Relaxed structures from a DFT study of these cases:
- bis(tert-butylimido)bis(dimethylamido)molybdenum adsorbed on a full inhibitor layer of butanethiol (bound by BuSH → C4H9* + S* + ½ H2; 2.7 per nm²) on bare W(110)
- the reaction Mo(NtBu)2(NMe2)2 → Mo(NtBu)2(NMe2)* + NMe2* (Mo(NtBu)2(NMe2)2 = bis(tert-butylimido)bis(dimethylamido)molybdenum) at a full inhibitor layer of butanethiol (bound by BuSH → C4H9* + S* + ½ H2; 2.7 per nm²) on bare W(110)
- the reaction [S]* + Mo(NtBu)2(NMe2)2 → NMe2* + [S]Mo(NtBu)2(NMe2)* (Mo(NtBu)2(NMe2)2 = bis(tert-butylimido)bis(dimethylamido)molybdenum) at a full inhibitor layer of butanethiol (bound by BuSH → C4H9* + S* + ½ H2; 2.7 per nm²) on bare W(110)
- the reaction Mo(NtBu)2(NMe2)2 → Mo(NtBu)(NMe2)2* + NtBu* (Mo(NtBu)2(NMe2)2 = bis(tert-butylimido)bis(dimethylamido)molybdenum) at a full inhibitor layer of butanethiol (bound by BuSH → C4H9* + S* + ½ H2; 2.7 per nm²) on bare W(110)
- bis(tert-butylimido)bis(dimethylamido)molybdenum adsorbed on a full inhibitor layer of butanethiol (bound by BuSH → C4H9* + S* + ½ H2; 2.7 per nm²), less one molecule per cell, on bare W(110)
- the reaction Mo(NtBu)2(NMe2)2 → Mo(NtBu)2(NMe2)* + NMe2* (Mo(NtBu)2(NMe2)2 = bis(tert-butylimido)bis(dimethylamido)molybdenum) at a full inhibitor layer of butanethiol (bound by BuSH → C4H9* + S* + ½ H2; 2.7 per nm²), less one molecule per cell, on bare W(110)

They can include metastable forms and reference structures, such as a clean host or a free molecule. Learned potentials proposed many of the starting structures, and made any amorphous part.

A slab (C28H66MoN4S4W84), relaxed in r2SCAN+rVV10 with the first 42 atoms held:
187
Lattice="12.9382 0 0 -5.9863 11.47 0 0 0 30" pbc="T T F"
W 3.862 0.273 6
W 11.586 0.819 6
W 6.373 1.365 6
W 1.159 1.912 6
W 8.883 2.458 6
W 3.669 3.004 6
W -1.545 3.55 6
W 6.179 4.096 6
W 0.965 4.643 6
W 8.69 5.189 6
W 3.476 5.735 6
W -1.738 6.281 6
W 5.986 6.827 6
W 0.772 7.374 6
W 8.497 7.92 6
W 3.283 8.466 6
W -1.931 9.012 6
W 5.793 9.558 6
W 0.579 10.104 6
W -4.635 10.651 6
W 3.09 11.197 6
W 0 0 8.235
W 7.724 0.546 8.235
W 2.51 1.092 8.235
W 10.235 1.639 8.235
W 5.021 2.185 8.235
W -0.193 2.731 8.235
W 7.531 3.277 8.235
W 2.317 3.823 8.235
W 10.042 4.37 8.235
W 4.828 4.916 8.235
W -0.386 5.462 8.235
W 7.338 6.008 8.235
W 2.124 6.554 8.235
W -3.09 7.101 8.235
W 4.635 7.647 8.235
W -0.579 8.193 8.235
W 7.145 8.739 8.235
W 1.931 9.285 8.235
W -3.283 9.832 8.235
W 4.441 10.378 8.235
W -0.772 10.924 8.235
W -1.534 3.541 10.415
W 3.87 0.267 10.471
W 11.588 0.821 10.47
W 6.367 1.367 10.468
W 1.163 1.903 10.477
W 8.881 2.452 10.476
W 3.669 2.984 10.493
W 6.185 4.108 10.494
W 0.97 4.623 10.452
W 8.704 5.196 10.462
W 3.472 5.748 10.487
W -1.743 6.281 10.494
W 5.968 6.837 10.461
W 0.766 7.371 10.477
W 8.483 7.916 10.483
W 3.267 8.481 10.47
W -1.946 9.003 10.489
W 5.785 9.56 10.476
W 0.581 10.112 10.454
W -4.627 10.657 10.496
W 3.087 11.199 10.48
W 7.78 0.535 12.633
W -0.195 2.732 12.619
W 7.548 3.254 12.639
W 10.063 4.317 12.585
W 4.771 4.88 12.641
W 2.057 6.51 12.607
W -0.595 8.254 12.646
W 7.134 8.754 12.637
W 4.447 10.406 12.643
W -0.78 10.922 12.618
W 2.58 1.082 12.699
W 10.279 1.629 12.691
W 5.076 2.205 12.728
W 2.327 3.876 12.668
W -0.409 5.452 12.674
W 7.328 6.059 12.687
W -3.115 7.088 12.732
W 4.645 7.719 12.714
W 1.902 9.234 12.682
W -3.332 9.781 12.729
W -5.944 11.444 12.672
C 9.479 0.387 14.376
C 4.37 0.879 14.392
S 1.378 2.443 14.412
S 8.542 4.723 14.382
S 5.636 6.248 14.429
S -1.368 6.839 14.435
C 2.667 7.814 14.377
C -5.092 9.944 14.435
H 8.373 0.286 14.624
H 10.607 2.31 14.599
H 5.452 2.837 14.64
H 3.303 0.715 14.684
H 2.294 6.785 14.665
H 3.731 7.797 14.712
H -2.831 9.788 14.71
H -5.655 10.886 14.715
H 3.929 10.869 14.703
H -1.131 11.361 14.675
H 7.164 9.14 14.814
H 1.738 9.813 14.771
C 10.047 1.515 15.224
C 4.934 1.995 15.254
C 1.962 8.829 15.284
C -3.819 9.905 15.284
H 0.968 8.45 15.537
H 9.225 2.11 15.636
H 3.228 4.802 15.554
H 6.792 1.064 15.677
H 4.115 2.532 15.739
H 11.87 0.574 15.838
H 0.797 5.039 15.804
H -3.916 7.823 15.795
H -3.694 10.871 15.78
C 11.041 1.12 16.304
C 5.987 1.537 16.25
C -3.801 8.779 16.315
H 3.77 9.456 16.288
H -0.872 3.021 16.352
H 6.94 3.468 16.5
H -1.644 8.739 16.513
C 3.335 5.075 16.616
C 2.754 9.144 16.554
H 3.506 6.16 16.661
H 5.545 0.752 16.875
C 0.954 5.305 16.859
H 1.019 6.404 16.91
H 2.048 11.161 16.946
H 10.549 0.425 16.995
C 11.563 2.342 17.045
H 4.232 4.584 16.997
H 8.259 8.899 16.96
C 6.532 2.662 17.115
H 2.863 8.205 17.108
C -2.529 8.784 17.152
H 3.106 0.456 17.411
H 1.742 1.58 17.404
N 2.159 4.684 17.363
H 0.089 4.984 17.436
C 2.085 10.186 17.437
H 10.74 2.892 17.511
H 1.057 9.897 17.674
H -0.662 2.078 17.828
H 7.33 2.301 17.77
H 5.746 3.077 17.75
H -2.496 7.921 17.819
H -2.462 9.687 17.765
C 2.458 1.071 18.054
H 2.624 10.308 18.379
H 1.904 0.387 18.718
N 3.265 2.025 18.783
H 4.903 0.726 19.01
H 5.842 5.892 18.98
Mo 2.477 3.822 19.085
H -1.597 4.531 19.426
H 3.794 7.299 19.352
C 4.257 1.38 19.615
N 0.894 3.734 19.852
N 3.678 4.722 19.988
C 5.885 5.675 20.049
H 4.882 2.125 20.104
H -0.649 5.89 20.05
H 6.328 4.686 20.18
C -1.126 4.946 20.319
H 3.795 0.749 20.391
H 11.7 2.209 20.354
C 3.846 7.09 20.423
H 6.531 6.412 20.532
C 4.476 5.712 20.657
H 2.834 7.118 20.83
C -0.086 3.967 20.879
H 4.441 7.87 20.905
H -1.903 5.143 21.062
C -0.761 2.637 21.237
H -0.019 1.927 21.606
H 1.067 5.512 21.859
H 11.419 2.784 22.009
C 0.584 4.569 22.117
C 4.539 5.404 22.156
H 4.963 4.412 22.319
H 1.347 3.889 22.5
H 3.538 5.425 22.589
H 5.16 6.138 22.674
H -0.151 4.752 22.905

A slab (C28H66MoN4S4W84), relaxed in r2SCAN+rVV10 with the first 42 atoms held:
187
Lattice="12.9382 0 0 -5.9863 11.47 0 0 0 30" pbc="T T F"
W 3.862 0.273 6
W 11.586 0.819 6
W 6.373 1.365 6
W 1.159 1.912 6
W 8.883 2.458 6
W 3.669 3.004 6
W -1.545 3.55 6
W 6.179 4.096 6
W 0.965 4.643 6
W 8.69 5.189 6
W 3.476 5.735 6
W -1.738 6.281 6
W 5.986 6.827 6
W 0.772 7.374 6
W 8.497 7.92 6
W 3.283 8.466 6
W -1.931 9.012 6
W 5.793 9.558 6
W 0.579 10.104 6
W -4.635 10.651 6
W 3.09 11.197 6
W 0 0 8.235
W 7.724 0.546 8.235
W 2.51 1.092 8.235
W 10.235 1.639 8.235
W 5.021 2.185 8.235
W -0.193 2.731 8.235
W 7.531 3.277 8.235
W 2.317 3.823 8.235
W 10.042 4.37 8.235
W 4.828 4.916 8.235
W -0.386 5.462 8.235
W 7.338 6.008 8.235
W 2.124 6.554 8.235
W -3.09 7.101 8.235
W 4.635 7.647 8.235
W -0.579 8.193 8.235
W 7.145 8.739 8.235
W 1.931 9.285 8.235
W -3.283 9.832 8.235
W 4.441 10.378 8.235
W -0.772 10.924 8.235
W -1.543 3.552 10.402
W 3.88 0.263 10.458
W 11.592 0.821 10.478
W 6.372 1.365 10.464
W 1.158 1.898 10.466
W 8.88 2.454 10.475
W 3.664 2.985 10.489
W 6.183 4.108 10.494
W 0.972 4.621 10.454
W 8.697 5.202 10.463
W 3.467 5.741 10.494
W -1.745 6.284 10.49
W 5.964 6.837 10.464
W 0.769 7.368 10.481
W 8.482 7.919 10.485
W 3.272 8.478 10.476
W -1.944 9.003 10.485
W 5.791 9.569 10.484
W 0.588 10.109 10.452
W -4.629 10.663 10.507
W 3.093 11.198 10.483
W 7.785 0.53 12.631
W -0.232 2.773 12.585
W 7.547 3.26 12.633
W 10.054 4.323 12.583
W 4.743 4.866 12.637
W 2.058 6.488 12.615
W -0.59 8.251 12.644
W 7.142 8.758 12.63
W -0.763 10.917 12.61
W 0.079 0.025 12.737
W 2.634 1.068 12.657
W 10.263 1.637 12.684
W 5.078 2.198 12.726
W 2.299 3.833 12.679
W -0.415 5.456 12.68
W 7.31 6.068 12.7
W -3.116 7.091 12.729
W 4.653 7.722 12.727
W 1.909 9.225 12.686
W -3.322 9.782 12.729
W 4.47 10.422 12.655
C 9.472 0.398 14.375
C 4.395 0.881 14.4
S 1.178 2.067 14.362
S 8.541 4.741 14.38
S 5.591 6.201 14.438
S -1.372 6.848 14.439
C 2.682 7.806 14.374
C -5.054 9.908 14.441
H 8.365 0.294 14.621
H 10.587 2.322 14.611
H 5.528 2.817 14.61
H 3.338 0.716 14.697
H 2.323 6.774 14.672
H 3.743 7.801 14.72
H 1.73 9.801 14.736
H -2.785 9.859 14.694
H 7.27 10.81 14.737
H 3.919 10.879 14.703
H -1.091 11.37 14.678
H 7.242 9.069 14.813
C 10.039 1.522 15.232
C 4.963 2.012 15.236
C 1.96 8.82 15.262
C -3.772 9.938 15.276
H 0.969 8.437 15.515
H 2.525 4.832 15.595
H 9.217 2.108 15.657
H 4.145 2.586 15.671
H 11.85 0.548 15.819
H 6.779 1.047 15.764
H -3.738 7.864 15.841
H -3.689 10.918 15.757
C 11.04 1.109 16.299
C 5.976 1.581 16.284
H -0.859 3.005 16.338
H 0.679 6.09 16.279
C -3.68 8.842 16.331
H 3.762 9.452 16.268
H 7.031 3.468 16.423
H -1.522 8.902 16.517
C 2.74 9.157 16.531
C 2.777 4.563 16.635
H 3.866 4.542 16.713
H 2.385 3.547 16.804
H 5.494 0.853 16.948
H 2.104 11.207 16.865
H 10.547 0.42 16.996
C 11.601 2.316 17.038
H -4.559 8.924 16.976
C 6.534 2.749 17.08
H 6.945 6.053 17.105
H 5.597 8.135 17.132
H 2.832 8.229 17.108
C -2.406 8.958 17.157
C 0.832 5.824 17.333
C 2.077 10.238 17.367
H 0.171 4.968 17.538
H 10.807 2.863 17.554
H 5.742 3.284 17.611
N 2.225 5.512 17.577
H 1.027 9.998 17.558
H -2.375 9.908 17.7
H -0.592 2.019 17.778
H 7.263 2.41 17.82
H -2.334 8.15 17.888
H 0.517 6.659 17.96
C 7.22 6.219 18.148
H 8.15 6.793 18.177
C 5.812 8.301 18.19
H 6.67 8.973 18.277
H 2.575 10.353 18.332
H 7.399 5.25 18.617
H 4.947 8.783 18.653
N 4.912 6.156 18.856
C 6.104 6.968 18.888
Mo 3.231 5.779 19.241
H 0.696 8.993 19.624
H 5.328 3.673 20.078
H 4.299 2.23 20.213
N 3.283 4.078 20.224
N 2.34 6.97 20.175
C 6.517 7.218 20.342
H -0.204 7.693 20.421
H 7.445 7.795 20.386
H 3.085 9.533 20.397
H 1.865 2.558 20.569
C 4.436 3.268 20.553
H 1.215 4.204 20.576
C 0.521 8.494 20.577
C 2.074 3.595 20.863
H 6.673 6.27 20.86
H 5.734 7.771 20.864
C 1.834 7.92 21.126
C 2.848 9.047 21.344
H 0.097 9.218 21.277
H 4.6 3.235 21.64
H 3.772 8.645 21.764
H 2.16 3.622 21.959
H 2.451 9.796 22.033
H 0.841 6.395 22.304
C 1.57 7.193 22.451
H 2.495 6.75 22.825
H 1.184 7.887 23.201

A slab (C16H36S4W84), relaxed in r2SCAN+rVV10 with the first 42 atoms held:
140
Lattice="12.9382 0 0 -5.9863 11.47 0 0 0 25" pbc="T T F"
W 3.862 0.273 6
W 11.586 0.819 6
W 6.373 1.365 6
W 1.159 1.912 6
W 8.883 2.458 6
W 3.669 3.004 6
W -1.545 3.55 6
W 6.179 4.096 6
W 0.965 4.643 6
W 8.69 5.189 6
W 3.476 5.735 6
W -1.738 6.281 6
W 5.986 6.827 6
W 0.772 7.374 6
W 8.497 7.92 6
W 3.283 8.466 6
W -1.931 9.012 6
W 5.793 9.558 6
W 0.579 10.104 6
W -4.635 10.651 6
W 3.09 11.197 6
W 0 0 8.235
W 7.724 0.546 8.235
W 2.51 1.092 8.235
W 10.235 1.639 8.235
W 5.021 2.185 8.235
W -0.193 2.731 8.235
W 7.531 3.277 8.235
W 2.317 3.823 8.235
W 10.042 4.37 8.235
W 4.828 4.916 8.235
W -0.386 5.462 8.235
W 7.338 6.008 8.235
W 2.124 6.554 8.235
W -3.09 7.101 8.235
W 4.635 7.647 8.235
W -0.579 8.193 8.235
W 7.145 8.739 8.235
W 1.931 9.285 8.235
W -3.283 9.832 8.235
W 4.441 10.378 8.235
W -0.772 10.924 8.235
W -1.535 3.539 10.414
W 0.969 4.623 10.45
W 3.871 0.267 10.471
W 11.588 0.819 10.468
W 6.37 1.366 10.47
W 1.163 1.904 10.476
W 8.881 2.451 10.476
W 3.669 2.984 10.49
W 6.186 4.108 10.492
W 8.702 5.198 10.464
W 3.472 5.747 10.486
W -1.743 6.282 10.494
W 5.967 6.837 10.463
W 0.766 7.37 10.477
W 8.483 7.916 10.485
W 3.268 8.481 10.473
W -1.946 9.004 10.488
W 5.783 9.559 10.477
W 0.582 10.112 10.458
W -4.627 10.656 10.495
W 3.088 11.199 10.483
W 7.784 0.533 12.643
W -0.194 2.733 12.616
W 7.549 3.254 12.636
W 10.062 4.319 12.58
W 4.765 4.878 12.639
W 2.061 6.507 12.608
W -0.599 8.255 12.642
W 7.136 8.753 12.638
W 4.447 10.403 12.649
W -0.779 10.924 12.62
W 2.579 1.088 12.696
W 10.278 1.625 12.695
W 5.079 2.205 12.721
W 2.327 3.876 12.664
W -0.409 5.452 12.674
W 7.32 6.062 12.693
W -3.118 7.089 12.735
W 4.648 7.718 12.718
W 1.903 9.235 12.679
W -3.333 9.784 12.732
W -5.944 11.444 12.665
C 9.498 0.406 14.413
C 4.372 0.894 14.392
S 1.38 2.458 14.411
S 8.545 4.73 14.378
S 5.612 6.228 14.437
S -1.366 6.839 14.435
C 2.66 7.781 14.385
C -5.083 9.957 14.429
H 10.612 2.364 14.503
H 5.513 2.823 14.608
H 8.395 0.322 14.669
H 3.304 0.74 14.686
H 2.335 6.73 14.67
H 3.719 7.808 14.731
H -2.821 9.844 14.707
H -5.657 10.894 14.7
H 3.949 10.894 14.749
H -1.13 11.379 14.683
H 7.184 9.146 14.814
H 1.723 9.76 14.821
C 10.107 1.565 15.187
C 4.939 2.023 15.233
C 1.895 8.749 15.292
C -3.812 9.947 15.28
H 0.888 8.36 15.454
H 9.311 2.172 15.631
H 4.124 2.608 15.665
H 11.858 0.48 15.763
H 6.743 1.032 15.769
H -3.852 7.868 15.82
H -3.702 10.92 15.77
C 11.188 1.226 16.204
C 5.945 1.579 16.284
C -3.766 8.836 16.324
H 11.801 2.116 16.377
H 7.033 3.446 16.422
H -1.61 8.83 16.509
H 3.593 9.39 16.455
C 2.592 8.981 16.63
H 5.449 0.861 16.948
H -4.645 8.941 16.969
C 6.52 2.74 17.079
H 2.742 8.002 17.098
H 1.661 10.881 17.118
C -2.491 8.902 17.152
H 4.037 11.286 17.373
C 10.613 0.721 17.519
H 5.731 3.286 17.602
C 1.785 9.885 17.55
H 0.786 9.472 17.717
H -2.431 9.844 17.706
H 7.236 2.389 17.825
H -2.443 8.083 17.871
H 9.963 1.472 17.974
H 11.408 0.49 18.23
H 2.266 10.001 18.522

A slab (C28H66MoN4S4W84), relaxed in r2SCAN+rVV10 with the first 42 atoms held:
187
Lattice="12.9382 0 0 -5.9863 11.47 0 0 0 30" pbc="T T F"
W 3.862 0.273 6
W 11.586 0.819 6
W 6.373 1.365 6
W 1.159 1.912 6
W 8.883 2.458 6
W 3.669 3.004 6
W -1.545 3.55 6
W 6.179 4.096 6
W 0.965 4.643 6
W 8.69 5.189 6
W 3.476 5.735 6
W -1.738 6.281 6
W 5.986 6.827 6
W 0.772 7.374 6
W 8.497 7.92 6
W 3.283 8.466 6
W -1.931 9.012 6
W 5.793 9.558 6
W 0.579 10.104 6
W -4.635 10.651 6
W 3.09 11.197 6
W 0 0 8.235
W 7.724 0.546 8.235
W 2.51 1.092 8.235
W 10.235 1.639 8.235
W 5.021 2.185 8.235
W -0.193 2.731 8.235
W 7.531 3.277 8.235
W 2.317 3.823 8.235
W 10.042 4.37 8.235
W 4.828 4.916 8.235
W -0.386 5.462 8.235
W 7.338 6.008 8.235
W 2.124 6.554 8.235
W -3.09 7.101 8.235
W 4.635 7.647 8.235
W -0.579 8.193 8.235
W 7.145 8.739 8.235
W 1.931 9.285 8.235
W -3.283 9.832 8.235
W 4.441 10.378 8.235
W -0.772 10.924 8.235
W -1.531 3.543 10.424
W 5.973 6.839 10.445
W 3.246 8.473 10.444
W 0.57 10.111 10.44
W 3.866 0.269 10.474
W 11.591 0.819 10.47
W 6.361 1.359 10.455
W 1.172 1.917 10.482
W 8.887 2.454 10.469
W 3.665 2.988 10.503
W 6.179 4.103 10.485
W 0.99 4.643 10.504
W 8.703 5.181 10.457
W 3.459 5.719 10.504
W -1.737 6.275 10.482
W 0.775 7.381 10.49
W 8.477 7.918 10.478
W -1.947 9.008 10.482
W 5.799 9.562 10.464
W -4.631 10.658 10.496
W 3.08 11.188 10.46
W 7.785 0.509 12.622
W 10.262 1.616 12.649
W -0.21 2.713 12.639
W 7.536 3.227 12.632
W 4.824 4.889 12.591
W -0.437 5.439 12.625
W 4.631 7.67 12.585
W -0.59 8.254 12.647
W 4.433 10.38 12.612
W -0.782 10.911 12.608
W 2.556 1.125 12.707
W 5.066 2.193 12.712
W 10.051 4.297 12.653
W 7.389 5.983 12.688
W -3.107 7.104 12.658
W 7.13 8.698 12.671
W 1.9 9.207 12.697
W -3.361 9.783 12.744
W -5.963 11.432 12.663
W 2.292 3.866 12.811
W 2.175 6.559 12.811
C 9.446 0.365 14.345
C 4.412 0.832 14.392
S 8.441 4.591 14.432
S -1.457 6.814 14.385
S 6.089 7.134 14.401
C -5.012 10.022 14.432
H 8.325 0.055 14.466
N 2.384 5.201 14.546
H 3.972 10.814 14.539
S 1.267 2.235 14.563
H 5.52 2.779 14.607
H 3.367 0.649 14.715
H -2.755 9.793 14.684
H -5.531 10.983 14.706
H -1.06 11.327 14.669
H 4.523 5.007 14.789
C 2.178 8.47 14.791
H 7.227 9.253 14.821
H 2.547 7.439 14.952
H 3.117 9.019 14.981
H 0.358 4.858 15.091
C 4.965 1.971 15.225
C -3.741 9.906 15.271
C 3.598 5.189 15.36
C 1.284 5.254 15.509
C 9.67 1.086 15.688
H 9.01 1.958 15.711
H 4.132 2.516 15.67
H -3.866 7.797 15.677
H 6.774 1.003 15.827
H 10.69 1.481 15.751
H 1.1 6.278 15.841
H 0.266 8.231 15.78
H 0.89 9.853 15.833
H -3.584 10.838 15.823
H 3.754 6.133 15.9
C 1.19 8.8 15.912
H 3.534 4.378 16.093
H -2.205 4.484 16.246
C -3.758 8.728 16.241
C 5.972 1.583 16.295
H 7.196 3.367 16.318
H 1.538 4.679 16.412
H -1.621 8.561 16.485
H 12.045 0.289 16.596
H 2.368 11.207 16.709
C 9.363 0.14 16.849
H 4.046 10.744 16.777
H 8.287 8.813 16.868
H 5.466 0.918 17.008
C 6.528 2.819 16.984
H 6.781 10.218 17.05
Mo 1.094 2.324 17.08
C -2.509 8.692 17.103
H -0.508 5.992 17.238
H 9.877 3.344 17.291
H 5.72 3.5 17.26
C 10.449 4.27 17.277
C 1.767 8.535 17.306
H 1.92 7.456 17.432
H 2.763 8.982 17.374
C 6.613 11.25 17.383
N 0.923 0.445 17.635
N -0.344 3.199 17.561
H 9.805 5.08 17.629
H -2.384 9.62 17.666
H -2.543 7.864 17.813
H 7.076 2.576 17.894
N 2.465 2.806 18.071
C 9.473 0.758 18.231
C -1.244 4.163 18.161
H 4.4 4.77 18.166
C -0.575 5.544 18.23
H 0.725 10.139 18.329
H 5.994 11.212 18.288
H 10.456 1.204 18.374
H 8.734 1.547 18.376
H -0.094 8.581 18.422
C 0.886 9.061 18.432
H 2.797 5.429 18.51
H -4.342 10.218 18.632
H 0.426 5.483 18.659
H 2.64 0.206 18.813
C -4.367 11.306 18.752
H 4.907 2.28 18.883
C 3.601 4.805 18.905
H -1.176 6.206 18.856
H 9.32 0.009 19.013
C 3.078 3.404 19.241
H 1.336 8.883 19.412
H 10.861 2.724 19.566
C -1.626 3.714 19.577
H 1.106 0.047 19.702
C 4.228 2.499 19.704
H 3.992 5.276 19.808
H 10.586 4.416 19.993
H 3.839 1.558 20.095
H 1.271 4.227 20.111
H -0.755 3.689 20.23
C 2.048 3.51 20.369
H 4.79 2.992 20.5
H 1.581 2.54 20.551
H 2.536 3.843 21.288

A slab (C28H66MoN4S4W84), relaxed in r2SCAN+rVV10 with the first 42 atoms held:
187
Lattice="12.9382 0 0 -5.9863 11.47 0 0 0 30" pbc="T T F"
W 3.862 0.273 6
W 11.586 0.819 6
W 6.373 1.365 6
W 1.159 1.912 6
W 8.883 2.458 6
W 3.669 3.004 6
W -1.545 3.55 6
W 6.179 4.096 6
W 0.965 4.643 6
W 8.69 5.189 6
W 3.476 5.735 6
W -1.738 6.281 6
W 5.986 6.827 6
W 0.772 7.374 6
W 8.497 7.92 6
W 3.283 8.466 6
W -1.931 9.012 6
W 5.793 9.558 6
W 0.579 10.104 6
W -4.635 10.651 6
W 3.09 11.197 6
W 0 0 8.235
W 7.724 0.546 8.235
W 2.51 1.092 8.235
W 10.235 1.639 8.235
W 5.021 2.185 8.235
W -0.193 2.731 8.235
W 7.531 3.277 8.235
W 2.317 3.823 8.235
W 10.042 4.37 8.235
W 4.828 4.916 8.235
W -0.386 5.462 8.235
W 7.338 6.008 8.235
W 2.124 6.554 8.235
W -3.09 7.101 8.235
W 4.635 7.647 8.235
W -0.579 8.193 8.235
W 7.145 8.739 8.235
W 1.931 9.285 8.235
W -3.283 9.832 8.235
W 4.441 10.378 8.235
W -0.772 10.924 8.235
W -1.53 3.541 10.423
W 5.973 6.838 10.443
W 3.246 8.474 10.443
W 0.57 10.112 10.439
W 3.866 0.269 10.473
W 11.592 0.819 10.469
W 6.362 1.36 10.456
W 1.173 1.917 10.482
W 8.886 2.454 10.469
W 3.665 2.988 10.505
W 6.18 4.102 10.486
W 0.99 4.643 10.505
W 8.703 5.18 10.456
W 3.459 5.719 10.504
W -1.737 6.275 10.484
W 0.775 7.381 10.49
W 8.478 7.918 10.477
W -1.947 9.008 10.482
W 5.799 9.561 10.462
W -4.63 10.658 10.496
W 3.079 11.189 10.459
W 7.784 0.51 12.623
W 10.263 1.615 12.648
W -0.209 2.713 12.641
W 7.538 3.23 12.635
W 10.054 4.293 12.648
W 4.825 4.89 12.593
W -0.437 5.437 12.626
W 4.631 7.671 12.583
W -0.588 8.254 12.645
W 4.433 10.38 12.611
W -0.781 10.912 12.608
W 2.557 1.123 12.709
W 5.066 2.194 12.714
W 7.386 5.983 12.684
W -3.107 7.1 12.663
W 7.129 8.698 12.67
W 1.901 9.209 12.696
W -3.361 9.78 12.743
W -5.962 11.43 12.659
W 2.292 3.864 12.812
W 2.176 6.56 12.811
C 9.449 0.362 14.344
C 4.412 0.828 14.394
S 8.456 4.61 14.427
S -1.451 6.818 14.385
S 6.086 7.131 14.401
C -5.015 10.021 14.433
H 8.328 0.054 14.466
N 2.386 5.202 14.546
H 3.974 10.81 14.537
S 1.272 2.239 14.56
H 5.518 2.775 14.611
H 3.367 0.643 14.717
H -2.759 9.786 14.688
H -5.53 10.984 14.705
H -1.06 11.323 14.667
H 4.524 4.998 14.79
C 2.179 8.469 14.79
H 7.221 9.254 14.821
H 2.549 7.44 14.955
H 3.115 9.02 14.98
H 0.36 4.862 15.093
C 4.965 1.966 15.228
C -3.744 9.899 15.272
C 3.6 5.186 15.361
C 1.287 5.258 15.509
C 9.674 1.081 15.688
H 9.016 1.954 15.712
H 4.133 2.509 15.676
H -3.878 7.789 15.671
H 6.773 0.992 15.826
H 10.696 1.474 15.751
H 1.104 6.282 15.84
H 0.265 8.232 15.778
H 0.89 9.853 15.83
H -3.586 10.829 15.828
H 3.76 6.129 15.9
C 1.189 8.8 15.91
H 3.532 4.375 16.094
C -3.766 8.718 16.238
C 5.974 1.575 16.295
H 7.207 3.354 16.311
H -2.217 4.49 16.251
H 1.54 4.685 16.414
H -1.63 8.537 16.483
H 12.032 0.293 16.644
H 2.372 11.202 16.706
C 9.366 0.134 16.848
H 4.049 10.738 16.775
H 8.279 8.803 16.866
H 5.469 0.914 17.01
C 6.536 2.812 16.98
Mo 1.097 2.328 17.076
C -2.518 8.672 17.101
H 6.788 10.223 17.069
H -0.512 5.99 17.233
H 9.874 3.343 17.295
H 5.731 3.497 17.253
C 10.445 4.27 17.283
C 1.764 8.535 17.305
H 1.917 7.456 17.431
H 2.761 8.982 17.374
C 6.621 11.251 17.414
N -0.349 3.196 17.548
N 0.932 0.451 17.641
H 9.802 5.078 17.644
H -2.387 9.597 17.667
H -2.557 7.842 17.809
H 7.083 2.569 17.891
N 2.464 2.819 18.068
C 9.473 0.749 18.232
C -1.242 4.161 18.157
H 4.415 4.767 18.159
C -0.572 5.541 18.224
H 0.725 10.14 18.328
H 6.023 11.203 18.332
H 10.456 1.195 18.379
H 8.734 1.537 18.377
H -0.099 8.584 18.417
C 0.883 9.061 18.43
H 2.817 5.44 18.501
H 0.433 5.478 18.645
H -4.32 10.224 18.628
C -4.329 11.314 18.741
H 2.684 0.202 18.765
H 4.899 2.271 18.881
C 3.616 4.81 18.898
H -1.168 6.203 18.856
H 3.332 11.468 19.011
C 3.081 3.414 19.237
H 1.33 8.881 19.411
H 10.87 2.718 19.561
C -1.615 3.707 19.574
H 1.178 0.068 19.705
C 4.225 2.501 19.702
H 4.011 5.28 19.801
H 10.603 4.408 20
H 3.828 1.567 20.101
H 1.284 4.256 20.11
H -0.738 3.676 20.22
C 2.054 3.531 20.366
H 1.577 2.567 20.549
H 4.794 2.994 20.493
H 2.546 3.858 21.285
